Relaxed point defects in HgZn3S4 (Pmn21)

Each is one defect in a periodic cell, named by the atoms that it adds and removes. Nearby atoms may have rearranged, and its site needn't be the most stable one. Unless it was free, the lattice is the bulk crystal's, which may come from another functional.

One interstitial Ag atom (AgHg8S32Zn24), relaxed in r2SCAN with the lattice free:
65
Lattice="0.0011 -0.0183 12.8675 7.8126 6.7992 -6.4426 -15.6255 -0.0179 12.866" pbc="T T T"
Hg 3.927 5.693 -3.226
S 2.1 2.311 -0.905
S 3.927 5.718 -0.641
Zn 1.976 4.489 -0.053
S 1.798 4.385 2.268
S -1.817 4.473 2.303
S -0.044 1.046 2.539
Hg 3.921 6.076 2.996
Zn 1.873 2.195 3.129
Zn -1.934 2.308 3.158
Hg -3.887 5.646 3.232
Zn 0.039 5.574 3.189
Ag 3.923 3.715 4.215
S 2.062 2.29 5.547
S -5.746 2.352 5.496
S -2.028 2.352 5.497
S 0.034 5.476 5.535
S -3.886 5.684 5.788
S 3.928 5.706 5.967
Zn -3.887 1.22 6.307
Zn -5.843 4.514 6.394
Zn -1.929 4.514 6.395
Hg -7.714 1.065 6.482
Hg -0.063 1.061 6.483
Zn 1.95 4.502 6.47
S -3.885 1.606 8.628
S -5.99 4.494 8.736
S -1.781 4.494 8.736
S -9.631 4.408 8.794
S 1.859 4.407 8.796
S -7.78 1.06 9.024
S 0.01 1.06 9.025
Zn -9.749 2.231 9.622
Zn 1.978 2.231 9.625
Zn -5.892 2.34 9.62
Zn -1.878 2.339 9.621
Zn -7.823 5.589 9.637
Zn 0.05 5.589 9.638
Hg -3.886 5.619 9.65
S -9.872 2.293 11.961
S -5.719 2.327 11.955
S -2.051 2.328 11.956
S -7.793 5.467 11.969
S 0.022 5.469 11.97
S -3.885 5.669 12.207
Zn -11.699 1.148 12.848
Hg -7.789 1.102 12.835
Hg 0.017 1.102 12.838
Zn -9.748 4.471 12.814
Zn -5.835 4.495 12.833
Zn -1.935 4.496 12.833
Zn -3.885 1.203 12.86
S -9.572 4.368 15.136
S -11.698 1.245 15.196
S -3.885 1.298 15.206
S -5.955 4.455 15.17
S -7.727 1.028 15.404
Zn -9.642 2.177 15.994
Zn -5.838 2.29 16.025
Zn -7.812 5.556 16.056
S -9.834 2.274 18.411
S -7.803 5.459 18.402
Zn -11.698 1.119 19.295
Zn -9.719 4.485 19.335
S -11.698 1.243 21.627
